Relaxed structures: I41/a SrAu2O4(110) on I-42d SiO2(101)

2 cells of SrAu2O4(110) on 4 of SiO2(101), with [1-10] along [10-1]; the film is strained by +0.6% and −4.2% in the plane and +2.5% along its normal. The learned potential PET-MAD placed the film on the substrate, for up to three pairs of terminations. DFT then relaxed up to 6 Å on each side of the interface, with the rest of the substrate held and the rest of the film rigid, and the same atoms of each slab alone.

The interface (36 Au, 152 O, 40 Si and 18 Sr atoms), relaxed in r2SCAN+rVV10:
246
Lattice="0 8.7825 0 -9.7713 0 0 0 0 53.76" pbc="T T F"
O -6.301 1.858 6.614
O -1.416 1.858 6.614
O -8.237 0.347 7.927
O -3.351 0.347 7.927
Si -6.86 1.29 7.909
Si -1.975 1.29 7.909
O -5.907 0.23 8.806
O -1.021 0.23 8.806
Si -9.273 8.667 8.998
Si -4.388 8.667 8.998
O -7.193 2.36 9.17
O -2.308 2.36 9.17
O -9.215 7.126 9.511
O -4.329 7.126 9.511
O -8.851 0.889 10.605
O -3.965 0.889 10.605
Si -7.548 2.092 10.677
Si -2.662 2.092 10.677
O -6.272 5.453 10.687
O -1.387 5.453 10.687
Si -5.048 6.504 10.84
Si -0.163 6.504 10.84
O -7.99 3.452 11.409
O -3.104 3.452 11.409
O -6.383 1.499 11.629
O -1.498 1.499 11.629
O -5.637 7.805 11.622
O -0.752 7.805 11.622
Si -7.429 4.955 11.728
Si -2.543 4.955 11.728
O -8.734 5.882 11.699
O -3.848 5.882 11.699
Si -5.133 0.527 11.813
Si -0.247 0.527 11.813
O -9.244 0.708 13.208
O -4.359 0.708 13.208
O -6.801 5.099 13.208
O -1.916 5.099 13.208
Si -4.886 0.629 14.731
Si 0 0.629 14.731
Si -7.329 5.02 14.731
Si -2.443 5.02 14.731
O -8.55 3.969 14.8
O -3.664 3.969 14.8
O -6.107 8.36 14.8
O -1.221 8.36 14.8
O -5.413 2.066 15.238
O -0.527 2.066 15.238
O -7.856 6.458 15.238
O -2.97 6.458 15.238
O -8.55 0.164 15.676
O -3.664 0.164 15.676
Si -4.886 3.504 15.746
Si 0 3.504 15.746
O -6.107 4.555 15.676
O -1.221 4.555 15.676
Si -7.329 7.895 15.746
Si -2.443 7.895 15.746
O -9.244 3.425 17.268
O -4.359 3.425 17.268
O -6.801 7.816 17.268
O -1.916 7.816 17.268
Si -4.886 3.347 18.791
Si 0 3.347 18.791
Si -7.329 7.738 18.791
Si -2.443 7.738 18.791
O -6.107 2.295 18.86
O -1.221 2.295 18.86
O -8.55 6.687 18.86
O -3.664 6.687 18.86
O -7.856 0.393 19.298
O -2.97 0.393 19.298
O -5.413 4.784 19.298
O -0.527 4.784 19.298
O -8.55 2.882 19.736
O -3.664 2.882 19.736
O -6.107 7.273 19.736
O -1.221 7.273 19.736
Si -7.329 1.831 19.806
Si -2.443 1.831 19.806
Si -4.886 6.222 19.806
Si 0 6.222 19.806
O -6.801 1.752 21.328
O -1.916 1.752 21.328
O -9.244 6.143 21.328
O -4.359 6.143 21.328
O -3.889 0.977 22.695
Si -7.445 1.791 22.823
Si -2.489 1.777 22.842
O -8.798 0.932 22.942
Si -9.57 6.117 22.903
Si -4.603 6.165 22.933
O -7.708 3.33 23.239
O -0.502 7.531 23.171
O -0.775 4.907 23.318
O -5.715 5.046 23.274
O -2.776 3.259 23.403
O -5.125 7.594 23.485
O -3.214 5.82 23.649
O -8.168 5.902 23.69
Si -4.915 0.38 23.783
O -6.339 1.126 23.775
Si -0.124 0.157 23.861
O -1.459 1.068 23.86
Si -7.14 4.681 23.916
Si -2.193 4.633 24.038
O -4.306 0.725 25.235
O -9.33 8.561 25.315
O -6.927 4.429 25.52
O -2.027 4.576 25.649
O -8.592 2.373 26.191
O -1.632 7.415 26.238
O -4.119 3.292 26.264
Si -4.552 1.75 26.469
O -6.214 1.923 26.596
Si -7.286 3.247 26.553
O -4.247 5.81 26.679
Si -0.081 7.729 26.66
Si -3.201 4.545 26.794
O -8.884 6.564 27.088
Au -7.879 0.876 27.389
Au -3.168 7.362 27.457
O -3.877 1.15 27.728
O -9.669 0.174 27.848
Sr -6.722 6.231 27.981
O -7.084 3.848 28.051
O -2.583 4.291 28.321
Sr -1.794 1.761 28.612
O -9.68 3.337 28.695
O -1.971 8.159 28.815
O -7.179 8.494 28.889
O -4.639 7.524 28.997
Au -0.706 4.969 29.435
Au -5.488 0.54 29.605
Au -7.969 2.842 29.581
O -8.734 5.622 30.113
Au -2.974 7.094 30.129
O -3.855 1.421 30.326
O -6.259 2.221 30.385
Sr -9.219 8.159 30.545
O -1.264 6.431 30.74
Sr -4.364 3.829 30.76
O -6.311 5.462 30.983
O -1.398 1.032 31.078
O -8.726 1.905 31.166
O -3.876 6.131 31.599
Au -0.665 2.713 31.827
Au -8.019 4.898 31.841
Au -3.142 0.557 31.934
Au -5.597 7.082 31.91
O -2.396 3.502 32.396
O -7.347 7.909 32.357
O -9.716 4.349 32.692
O -4.88 8.769 32.748
Sr -6.808 1.612 32.94
Sr -1.849 5.978 33.102
O -4.841 3.242 33.276
O -9.727 7.633 33.276
O -7.288 4.121 33.562
O -2.402 8.512 33.562
Au -0.663 0.528 34.102
Au -3.104 2.726 34.101
Au -5.549 4.919 34.102
Au -7.99 7.117 34.101
O -8.696 1.327 34.642
O -3.811 5.718 34.642
O -1.371 2.204 34.929
O -6.256 6.596 34.929
Sr -9.21 3.824 35.221
Sr -4.325 8.215 35.221
O -6.26 1.051 35.511
O -1.375 5.442 35.511
O -3.809 1.929 35.8
O -8.695 6.32 35.8
Au -7.993 0.529 36.341
Au -5.55 2.724 36.341
Au -3.108 4.92 36.341
Au -0.664 7.116 36.341
O -7.29 3.524 36.877
O -2.405 7.915 36.877
O -9.724 0.006 37.17
O -4.838 4.397 37.17
Sr -1.89 1.625 37.458
Sr -6.776 6.016 37.458
O -9.727 3.242 37.752
O -4.841 7.633 37.752
O -2.402 4.121 38.038
O -7.288 8.512 38.038
Au -5.549 0.528 38.578
Au -7.99 2.726 38.577
Au -0.663 4.919 38.578
Au -3.104 7.117 38.577
O -3.811 1.327 39.118
O -8.696 5.718 39.118
O -6.256 2.204 39.405
O -1.371 6.596 39.405
Sr -4.325 3.824 39.698
Sr -9.21 8.215 39.698
O -1.375 1.051 39.988
O -6.26 5.442 39.988
O -8.695 1.929 40.277
O -3.809 6.32 40.277
Au -3.108 0.529 40.817
Au -0.664 2.724 40.817
Au -7.993 4.92 40.817
Au -5.55 7.116 40.817
O -2.405 3.524 41.353
O -7.29 7.915 41.353
O -4.838 0.006 41.647
O -9.724 4.397 41.647
Sr -6.788 1.636 41.949
Sr -1.902 6.027 41.949
O -4.825 3.257 42.257
O -9.711 7.648 42.257
O -7.256 4.132 42.503
O -2.37 8.524 42.503
Au -0.634 0.537 43.093
Au -3.094 2.744 43.075
Au -5.52 4.928 43.093
Au -7.979 7.135 43.075
O -8.685 1.339 43.703
O -3.799 5.73 43.703
O -1.352 2.219 43.897
O -6.238 6.611 43.897
Sr -9.22 3.871 44.024
Sr -4.335 8.263 44.024
O -6.207 1.125 44.452
O -1.321 5.516 44.452
O -3.786 1.958 44.793
O -8.672 6.35 44.793
Au -7.853 0.508 45.36
Au -5.508 2.756 45.383
Au -2.967 4.899 45.36
Au -0.622 7.147 45.383
O -7.37 3.558 45.73
O -2.485 7.949 45.73
O -9.605 0.005 46.19
O -4.719 4.397 46.19
Sr -1.801 1.572 46.332
Sr -6.687 5.963 46.332
O -2.011 3.99 46.882
O -6.896 8.381 46.882
Au -0.023 4.061 47.019
Au -4.909 8.452 47.019
O -7.771 3.882 47.127
O -2.885 8.273 47.127

The strained slab of I41/a SrAu2O4(110) alone (36 Au, 72 O and 18 Sr atoms), relaxed in r2SCAN+rVV10:
126
Lattice="0 8.7825 0 -9.7713 0 0 0 0 34.56" pbc="T T F"
O -5.467 6.231 6.932
Au -3.766 6.795 7.335
Au -8.129 1.098 8.336
O -7.209 2.975 8.499
O -2.575 7.8 8.474
O -9.732 0.066 8.702
Sr -6.866 5.872 8.988
Sr -1.858 1.597 9.2
O -7.326 8.446 9.527
O -9.73 3.142 9.573
O -4.993 7.436 9.625
O -2.467 3.984 9.789
Au -5.606 0.452 10.204
Au -0.742 4.838 10.212
Au -3.145 7.037 10.225
Au -7.946 2.759 10.361
O -3.848 1.199 10.732
O -8.726 5.676 10.698
O -1.396 6.559 10.97
O -6.196 2.162 11.059
Sr -9.243 8.175 11.242
Sr -4.263 3.762 11.377
O -6.267 5.41 11.551
O -1.382 1.048 11.655
O -3.801 6.268 11.95
O -8.674 1.956 12.059
Au -7.998 4.913 12.42
Au -5.558 7.061 12.446
Au -3.122 0.488 12.454
Au -0.665 2.726 12.505
O -2.404 3.53 13.01
O -7.302 7.876 12.958
O -9.721 4.413 13.293
O -4.845 8.727 13.284
Sr -6.758 1.601 13.592
Sr -1.879 6.019 13.563
O -4.842 3.248 13.858
O -9.728 7.64 13.858
O -7.289 4.127 14.145
O -2.403 8.518 14.145
Au -0.664 0.534 14.685
Au -3.105 2.732 14.684
Au -5.55 4.926 14.685
Au -7.99 7.123 14.684
O -8.697 1.333 15.225
O -3.812 5.725 15.225
O -1.372 2.211 15.512
O -6.257 6.602 15.512
Sr -9.211 3.83 15.804
Sr -4.325 8.221 15.804
O -6.261 1.058 16.094
O -1.376 5.449 16.094
O -3.81 1.935 16.383
O -8.695 6.327 16.383
Au -7.994 0.536 16.924
Au -5.55 2.731 16.924
Au -3.108 4.927 16.924
Au -0.665 7.122 16.924
O -7.291 3.53 17.459
O -2.405 7.921 17.459
O -9.725 0.012 17.753
O -4.839 4.403 17.753
Sr -1.891 1.631 18.041
Sr -6.776 6.023 18.041
O -9.728 3.248 18.335
O -4.842 7.64 18.335
O -2.403 4.127 18.621
O -7.289 8.518 18.621
Au -5.55 0.534 19.161
Au -7.99 2.732 19.16
Au -0.664 4.926 19.161
Au -3.105 7.123 19.16
O -3.812 1.333 19.701
O -8.697 5.725 19.701
O -6.257 2.211 19.988
O -1.372 6.602 19.988
Sr -4.325 3.83 20.28
Sr -9.211 8.221 20.28
O -1.376 1.058 20.571
O -6.261 5.449 20.571
O -8.695 1.935 20.86
O -3.81 6.327 20.86
Au -3.108 0.536 21.4
Au -0.665 2.731 21.4
Au -7.994 4.927 21.4
Au -5.55 7.122 21.4
O -2.405 3.53 21.936
O -7.291 7.921 21.936
O -4.839 0.012 22.23
O -9.725 4.403 22.23
Sr -6.789 1.643 22.532
Sr -1.903 6.034 22.532
O -4.826 3.263 22.839
O -9.712 7.654 22.839
O -7.257 4.139 23.086
O -2.371 8.53 23.086
Au -0.635 0.544 23.676
Au -3.095 2.751 23.658
Au -5.521 4.935 23.676
Au -7.98 7.142 23.658
O -8.686 1.345 24.285
O -3.8 5.736 24.285
O -1.353 2.226 24.48
O -6.239 6.617 24.48
Sr -9.221 3.878 24.607
Sr -4.336 8.269 24.607
O -6.207 1.131 25.035
O -1.322 5.522 25.035
O -3.787 1.965 25.376
O -8.672 6.356 25.376
Au -7.853 0.514 25.943
Au -2.968 4.906 25.943
Au -5.508 2.762 25.966
Au -0.623 7.153 25.966
O -7.371 3.564 26.313
O -2.486 7.955 26.313
O -9.606 0.012 26.773
O -4.72 4.403 26.773
Sr -1.802 1.579 26.915
Sr -6.688 5.97 26.915
O -2.012 3.996 27.465
O -6.897 8.387 27.465
Au -0.024 4.067 27.602
Au -4.91 8.459 27.602
O -7.772 3.888 27.71
O -2.886 8.279 27.71

The interface (36 Au, 152 O, 40 Si and 18 Sr atoms), relaxed in r2SCAN+rVV10:
246
Lattice="0 8.7825 0 -9.7713 0 0 0 0 53.76" pbc="T T F"
O -6.796 2.514 6.731
O -1.91 2.514 6.731
Si -7.369 2.222 8.123
Si -2.483 2.222 8.123
O -8.608 1.141 8.301
O -3.722 1.141 8.301
O -6.225 5.538 8.332
O -1.339 5.538 8.332
Si -5.154 6.591 8.786
Si -0.268 6.591 8.786
O -5.521 8.094 8.821
O -0.635 8.094 8.821
O -8.03 3.575 8.909
O -3.144 3.575 8.909
O -8.594 6.148 9.158
O -3.708 6.148 9.158
Si -4.936 0.843 9.28
Si -0.05 0.843 9.28
O -6.236 1.757 9.269
O -1.35 1.757 9.269
Si -7.444 4.968 9.298
Si -2.558 4.968 9.298
O -9.269 0.658 10.791
O -4.383 0.658 10.791
O -6.816 5.136 10.778
O -1.931 5.136 10.778
Si -4.886 0.629 12.325
Si 0 0.629 12.325
Si -7.329 5.02 12.325
Si -2.443 5.02 12.325
O -8.55 3.969 12.394
O -3.664 3.969 12.394
O -6.107 8.36 12.394
O -1.221 8.36 12.394
O -5.413 2.066 12.832
O -0.527 2.066 12.832
O -7.856 6.458 12.832
O -2.97 6.458 12.832
O -8.55 0.164 13.27
O -3.664 0.164 13.27
Si -4.886 3.504 13.34
Si 0 3.504 13.34
O -6.107 4.555 13.27
O -1.221 4.555 13.27
Si -7.329 7.895 13.34
Si -2.443 7.895 13.34
O -9.244 3.425 14.862
O -4.359 3.425 14.862
O -6.801 7.816 14.862
O -1.916 7.816 14.862
Si -4.886 3.347 16.385
Si 0 3.347 16.385
Si -7.329 7.738 16.385
Si -2.443 7.738 16.385
O -6.107 2.295 16.454
O -1.221 2.295 16.454
O -8.55 6.687 16.454
O -3.664 6.687 16.454
O -7.856 0.393 16.892
O -2.97 0.393 16.892
O -5.413 4.784 16.892
O -0.527 4.784 16.892
O -8.55 2.882 17.33
O -3.664 2.882 17.33
O -6.107 7.273 17.33
O -1.221 7.273 17.33
Si -7.329 1.831 17.4
Si -2.443 1.831 17.4
Si -4.886 6.222 17.4
Si 0 6.222 17.4
O -6.801 1.752 18.922
O -1.916 1.752 18.922
O -9.244 6.143 18.922
O -4.359 6.143 18.922
Si -7.329 1.673 20.445
Si -2.443 1.673 20.445
Si -4.886 6.065 20.445
Si 0 6.065 20.445
O -8.55 0.622 20.514
O -3.664 0.622 20.514
O -6.107 5.013 20.514
O -1.221 5.013 20.514
O -7.856 3.111 20.952
O -2.97 3.111 20.952
O -5.413 7.502 20.952
O -0.527 7.502 20.952
O -6.1 1.195 21.399
O -1.206 1.213 21.376
Si -2.461 4.574 21.424
O -8.534 5.577 21.405
O -3.67 5.618 21.354
Si -4.867 0.144 21.463
Si -0.005 0.141 21.509
Si -7.298 4.523 21.5
O -4.189 0.004 22.909
O -1.958 4.758 22.918
O -6.664 4.293 22.978
O -9.426 8.69 23.073
O -0.504 3.075 24.115
O -3.062 2.768 24.202
Si -1.889 3.892 24.253
O -5.506 7.077 24.342
Si -4.345 8.206 24.401
Si -6.694 3.822 24.539
O -7.773 2.644 24.744
Si -9.368 8.294 24.658
O -7.889 7.717 24.93
O -3.041 7.476 24.96
O -5.319 3.311 25.217
O -0.578 7.157 25.248
O -4.664 0.756 25.296
Si -9.303 2.478 25.265
Si -4.047 2.292 25.407
O -7.151 5.161 25.355
Si -6.696 6.728 25.381
O -9.587 0.888 25.489
O -2.06 4.985 25.46
Si -1.997 6.585 25.839
O -9.58 3.385 26.543
O -3.157 2.274 26.735
O -6.227 6.984 26.894
O -2.373 6.854 27.398
Au -6.946 8.777 27.48
Au -1.452 3.123 27.712
O -7.597 1.761 28.015
Sr -7.978 4.804 28.251
Sr -3.186 0.463 28.482
O -9.767 6.565 28.653
O -0.168 3.81 28.921
O -5.073 2.005 29.063
O -7.417 7.592 29.079
Au -1.803 6.035 29.248
O -2.631 2.834 29.267
Au -4.348 3.805 29.529
Au -9.224 8.224 29.579
Au -6.833 1.584 29.828
O -3.644 5.63 29.959
O -1.251 0.129 30.059
O -6.09 4.634 30.078
O -8.577 1.028 30.593
Sr -5.592 7.064 30.804
Sr -0.671 2.652 30.854
O -8.505 4.361 31.008
O -3.692 8.741 31.015
O -1.277 5.383 31.093
O -6.107 0.86 31.537
Au -6.775 3.86 31.831
Au -9.267 6.032 31.763
Au -1.94 8.198 31.804
Au -4.343 1.65 31.91
O -2.608 2.471 32.412
O -7.526 6.798 32.386
O -0.21 7.688 32.617
O -5.03 3.359 32.679
Sr -3.075 4.961 32.893
Sr -8.044 0.514 33.028
O -0.162 2.178 33.258
O -5.048 6.569 33.258
O -7.487 3.057 33.543
O -2.601 7.448 33.543
Au -1.899 1.661 34.083
Au -9.226 3.855 34.084
Au -6.785 6.053 34.083
Au -4.34 8.246 34.084
O -6.078 0.263 34.624
O -1.193 4.654 34.624
O -3.632 1.14 34.911
O -8.518 5.531 34.911
Sr -5.564 2.759 35.203
Sr -0.679 7.15 35.203
O -3.629 4.378 35.493
O -8.514 8.769 35.493
O -1.194 0.865 35.782
O -6.08 5.256 35.782
Au -9.225 1.66 36.323
Au -1.896 3.856 36.322
Au -4.34 6.051 36.323
Au -6.781 8.247 36.322
O -7.484 2.459 36.858
O -2.599 6.85 36.858
O -0.165 3.333 37.152
O -5.051 7.724 37.152
Sr -3.114 0.561 37.44
Sr -7.999 4.952 37.44
O -5.048 2.178 37.734
O -0.162 6.569 37.734
O -2.601 3.057 38.02
O -7.487 7.448 38.02
Au -6.785 1.661 38.559
Au -4.34 3.855 38.56
Au -1.899 6.053 38.559
Au -9.226 8.246 38.56
O -1.193 0.263 39.1
O -6.078 4.654 39.1
O -8.518 1.14 39.387
O -3.632 5.531 39.387
Sr -0.679 2.759 39.679
Sr -5.564 7.15 39.679
O -8.514 4.378 39.97
O -3.629 8.769 39.97
O -6.08 0.865 40.258
O -1.194 5.256 40.258
Au -4.34 1.66 40.799
Au -6.781 3.856 40.799
Au -9.225 6.051 40.799
Au -1.896 8.247 40.799
O -2.599 2.459 41.335
O -7.484 6.85 41.335
O -5.051 3.333 41.629
O -0.165 7.724 41.629
Sr -7.987 0.572 41.931
Sr -3.101 4.963 41.931
O -0.178 2.192 42.238
O -5.064 6.584 42.238
O -7.519 3.068 42.485
O -2.633 7.459 42.485
Au -1.91 1.68 43.057
Au -9.255 3.864 43.075
Au -6.795 6.071 43.057
Au -4.369 8.255 43.075
O -6.09 0.274 43.684
O -1.204 4.665 43.684
O -3.651 1.155 43.878
O -8.537 5.546 43.878
Sr -5.554 2.807 44.006
Sr -0.669 7.198 44.006
O -8.568 0.06 44.434
O -3.683 4.451 44.434
O -1.218 0.894 44.775
O -6.103 5.285 44.775
Au -2.036 3.835 45.342
Au -6.922 8.226 45.342
Au -9.267 1.691 45.365
Au -4.381 6.082 45.365
O -7.404 2.494 45.712
O -2.519 6.885 45.712
O -0.284 3.332 46.172
O -5.17 7.724 46.172
Sr -3.202 0.508 46.314
Sr -8.088 4.899 46.314
O -2.993 2.925 46.864
O -7.878 7.317 46.864
Au -4.98 2.997 47.001
Au -0.095 7.388 47.001
O -7.004 2.817 47.109
O -2.118 7.209 47.109
